Relaxed crystal structures

BPTeSe3 (R3m), relaxed in r2SCAN+rVV10:
{"group": "R3m", "cell": {"a": 3.383, "c": 39.401}, "sites": [["B", "3a", 0, 0, 0], ["P", "3a", 0, 0, 0.4797], ["Te", "3a", 0, 0, 0.9436], ["Se", "3a", 0, 0, 0.1083], ["Se", "3a", 0, 0, 0.3563], ["Se", "3a", 0, 0, 0.8512]]}

BPTeSe3 (P1), relaxed in r2SCAN+rVV10:
{"group": "P1", "cell": {"a": 6.228, "b": 5.864, "c": 5.793, "alpha": 113.79, "beta": 97.32, "gamma": 116.77}, "sites": [["B", "1a", 0, 0, 0], ["P", "1a", 0.9991, 0.9932, 0.4864], ["Te", "1a", 0.3534, 0.2603, 0.9186], ["Se", "1a", 0.0792, 0.7571, 0.1325], ["Se", "1a", 0.6956, 0.7716, 0.6294], ["Se", "1a", 0.9112, 0.2279, 0.3088]]}

BPTeSe3 (P1), relaxed in r2SCAN+rVV10:
{"group": "P1", "cell": {"a": 6.371, "b": 6.439, "c": 4.256, "alpha": 105.61, "beta": 97.41, "gamma": 83.39}, "sites": [["B", "1a", 0, 0, 0], ["Se", "1a", 0.2564, 0.8646, -0.2042], ["P", "1a", 0.5203, 1.0176, 0.1804], ["Te", "1a", 0.569, 0.3684, 0.057], ["Se", "1a", -0.0351, 0.2994, 0.2589], ["Se", "1a", 0.7793, 0.8027, 0.8751]]}

BPTeSe3 (P1), relaxed in r2SCAN+rVV10:
{"group": "P1", "cell": {"a": 4.563, "b": 7.236, "c": 27.908, "alpha": 86.1, "beta": 85.01, "gamma": 108.85}, "sites": [["Se", "1a", 0, 0, 0], ["Se", "1a", 0.6724, 0.3349, 0.0035], ["Se", "1a", 0.3232, 0.66, 0.0081], ["P", "1a", 0.2902, 0.1352, 0.0596], ["P", "1a", 0.9517, 0.4663, 0.0644], ["P", "1a", 0.6315, 0.8048, 0.0627], ["B", "1a", 0.0962, 0.2832, 0.1015], ["B", "1a", 0.7585, 0.6182, 0.1028], ["B", "1a", 0.4261, -0.0476, 0.101], ["P", "1a", 0.7293, 0.1007, 0.1427], ["P", "1a", 0.396, 0.4331, 0.1433], ["P", "1a", 0.0625, 0.7698, 0.1432], ["B", "1a", 0.8645, -0.0824, 0.1838], ["B", "1a", 0.5332, 0.2509, 0.1839], ["B", "1a", 0.1988, 0.5843, 0.1838], ["Se", "1a", 0.1653, 0.0654, 0.2293], ["Se", "1a", 0.8316, 0.3991, 0.2296], ["Se", "1a", 0.4985, 0.7311, 0.2294], ["Te", "1a", 0.4669, 0.9775, 0.3511], ["Te", "1a", 0.6868, 0.5847, 0.4574], ["Te", "1a", 0.9221, 0.1877, 0.5653], ["Te", "1a", 0.1426, 0.7735, 0.6785], ["Te", "1a", 0.3761, 0.3766, 0.7855], ["Te", "1a", 0.6282, -0.044, 0.8974], ["Se", "1a", 0.9801, 0.7074, 0.3441], ["Se", "1a", 0.2044, 0.3006, 0.4409], ["Se", "1a", 0.4376, 0.8946, 0.5558], ["Se", "1a", 0.6585, 0.4872, 0.6646], ["Se", "1a", 0.8919, 0.0848, 0.7744], ["Se", "1a", 0.1351, 0.665, 0.887], ["Se", "1a", 0.2793, 0.2813, 0.3558], ["Se", "1a", 0.4793, 0.8745, 0.468], ["Se", "1a", 0.7118, 0.4749, 0.5769], ["Se", "1a", 0.9365, 0.0646, 0.688], ["Se", "1a", 0.1618, 0.6579, 0.8003], ["Se", "1a", 0.3848, 0.2156, 0.9167]]}

BPTeSe3 (P1), relaxed in r2SCAN+rVV10:
{"group": "P1", "cell": {"a": 4.458, "b": 7.041, "c": 58.069, "alpha": 94.21, "beta": 88.4, "gamma": 108.54}, "sites": [["P", "1a", 0, 0, 0], ["P", "1a", 0.6624, 0.3344, -0.0001], ["P", "1a", 0.3283, 0.6664, 0.0002], ["B", "1a", 0.1641, 0.8465, 0.0201], ["B", "1a", 0.8329, 0.1814, 0.0197], ["B", "1a", 0.4898, 0.5082, 0.0197], ["B", "1a", 0.3323, 0.1544, 0.9802], ["B", "1a", 0.6659, 0.8185, 0.9806], ["B", "1a", 0.9964, 0.4932, 0.9806], ["P", "1a", 0.5018, 0.0274, 0.0395], ["P", "1a", 0.1615, 0.3558, 0.0401], ["P", "1a", 0.8211, 0.6861, 0.0388], ["P", "1a", 0.5073, 0.9739, 0.9606], ["P", "1a", 0.8335, 0.6438, 0.9599], ["P", "1a", 0.1623, 0.3155, 0.9613], ["B", "1a", 0.3355, 0.2039, 0.0603], ["B", "1a", -0.0163, 0.5343, 0.0587], ["B", "1a", 0.6637, 0.8683, 0.059], ["B", "1a", 0.176, 0.7985, 0.9401], ["B", "1a", 0.4955, 0.459, 0.9414], ["B", "1a", 0.8357, 0.1366, 0.9412], ["P", "1a", 0.027, 1.0059, 0.0782], ["P", "1a", 0.1084, 0.0124, 0.9228], ["P", "1a", 0.6013, 0.2532, 0.921], ["Se", "1a", 0.2947, 0.7439, 0.0806], ["Se", "1a", 0.6667, 0.3878, 0.082], ["Se", "1a", 0.3338, 0.61, 0.9189], ["Se", "1a", 0.8778, 0.0105, 0.1165], ["Se", "1a", 0.935, 0.9884, 0.8852], ["Te", "1a", 0.3347, 0.2883, 0.1364], ["Te", "1a", 0.6335, 0.9735, 0.1851], ["Te", "1a", -0.0013, 0.6648, 0.2377], ["Te", "1a", 0.6677, 0.9707, 0.344], ["Te", "1a", 0.0038, 0.6583, 0.3963], ["Te", "1a", 0.3586, 0.3466, 0.4484], ["Te", "1a", 0.0329, 0.6544, 0.5548], ["Te", "1a", 0.3685, 0.3422, 0.607], ["Te", "1a", 0.7221, 0.0305, 0.6591], ["Te", "1a", 0.4012, 0.3352, 0.7656], ["Te", "1a", 0.7205, 0.0203, 0.8183], ["Te", "1a", 0.1201, 0.7061, 0.8661], ["Se", "1a", 0.2894, 0.312, 0.2912], ["Se", "1a", 0.6539, -0.0034, 0.5017], ["Se", "1a", 0.0205, 0.6829, 0.712], ["Se", "1a", 0.1332, 0.5906, 0.1398], ["Se", "1a", 0.1216, 0.6681, 0.1814], ["Se", "1a", 0.4233, 0.2762, 0.1924], ["Se", "1a", 0.4887, 0.3607, 0.2336], ["Se", "1a", 0.7848, 0.9652, 0.2445], ["Se", "1a", 0.8291, 0.0281, 0.2861], ["Se", "1a", 0.121, 0.5997, 0.2967], ["Se", "1a", 0.1516, 0.6697, 0.3381], ["Se", "1a", 0.4593, 0.2736, 0.3493], ["Se", "1a", 0.4906, 0.3548, 0.3907], ["Se", "1a", 0.796, 0.9625, 0.4027], ["Se", "1a", 0.8463, 0.0431, 0.4437], ["Se", "1a", 0.1458, 0.6469, 0.4555], ["Se", "1a", 0.1929, 0.712, 0.497], ["Se", "1a", 0.4851, 0.2841, 0.5073], ["Se", "1a", 0.5169, 0.3534, 0.5487], ["Se", "1a", 0.8245, 0.9572, 0.56], ["Se", "1a", 0.8553, 0.0386, 0.6014], ["Se", "1a", 0.161, 0.6464, 0.6133], ["Se", "1a", 0.2097, 0.727, 0.6544], ["Se", "1a", 0.5093, 0.3311, 0.6661], ["Se", "1a", 0.5599, 0.3977, 0.7076], ["Se", "1a", 0.8515, 0.9695, 0.7183], ["Se", "1a", 0.8848, 0.0341, 0.7598], ["Se", "1a", 0.1954, 0.6381, 0.7696], ["Se", "1a", 0.2039, 0.7196, 0.8112], ["Se", "1a", 0.5153, 0.3252, 0.8244], ["Se", "1a", 0.6227, 0.3966, 0.8654]]}

BPTeSe3 (P-1), relaxed in r2SCAN+rVV10:
{"group": "P-1", "cell": {"a": 6.018, "b": 10.429, "c": 20.08, "alpha": 92.14, "beta": 90.37, "gamma": 90.04}, "sites": [["B", "2i", 0.1665, 0.3195, 0.2722], ["B", "2i", 0.1712, 0.9952, 0.3732], ["B", "2i", 0.3293, 0.505, 0.6266], ["B", "2i", 0.3316, 0.1807, 0.7276], ["P", "2i", 0.1688, 0.3271, 0.3685], ["P", "2i", 0.1712, 0.9877, 0.2771], ["P", "2i", 0.3296, 0.1729, 0.6313], ["P", "2i", 0.3301, 0.512, 0.7227], ["Te", "2i", 0.1277, 0.3333, 0.9367], ["Te", "2i", 0.2134, 0.8547, 0.057], ["Te", "2i", 0.2869, 0.3638, 0.0601], ["Te", "2i", 0.3744, 0.8265, 0.9344], ["Se", "2i", -0.0074, 0.5286, 0.7685], ["Se", "2i", 0.0205, 0.1585, 0.2297], ["Se", "2i", 0.0171, 0.1817, 0.7664], ["Se", "2i", 0.1417, 0.0041, 0.5875], ["Se", "2i", 0.1698, 0.6571, 0.586], ["Se", "2i", 0.177, 0.3449, 0.5856], ["Se", "2i", 0.3234, 0.1555, 0.4139], ["Se", "2i", 0.3312, 0.8432, 0.4138], ["Se", "2i", 0.3571, 0.4959, 0.4123], ["Se", "2i", 0.4816, 0.3186, 0.2341], ["Se", "2i", 0.4894, 0.0279, 0.7676], ["Se", "2i", 0.4845, 0.3409, 0.7685]]}

BPSe3 (P-3), relaxed in r2SCAN+rVV10:
{"group": "P-3", "cell": {"a": 6.031, "c": 7.251}, "sites": [["B", "2d", "1/3", "2/3", 0.1391], ["P", "2d", "1/3", "2/3", 0.8728], ["Se", "6g", 0.6438, 0.9811, 0.25]]}
